Relaxed crystal structures

ScAuSi (P-62m), relaxed in r2SCAN:
{"group": "P-62m", "cell": {"a": 6.734, "c": 3.981}, "sites": [["Sc", "3g", 0.5854, 0, 0.5], ["Au", "3f", 0.2639, 0, 0], ["Si", "2c", "1/3", "2/3", 0], ["Si", "1b", 0, 0, 0.5]]}

ScAgSi (P-62m), relaxed in r2SCAN:
{"group": "P-62m", "cell": {"a": 6.762, "c": 4.008}, "sites": [["Sc", "3g", 0.5808, 0, 0.5], ["Ag", "3f", 0.2532, 0, 0], ["Si", "2c", "1/3", "2/3", 0], ["Si", "1b", 0, 0, 0.5]]}

ScAuGe (P-62m), relaxed in r2SCAN:
{"group": "P-62m", "cell": {"a": 6.902, "c": 3.977}, "sites": [["Sc", "3g", 0.5891, 0, 0.5], ["Au", "3f", 0.2658, 0, 0], ["Ge", "2c", "1/3", "2/3", 0], ["Ge", "1b", 0, 0, 0.5]]}
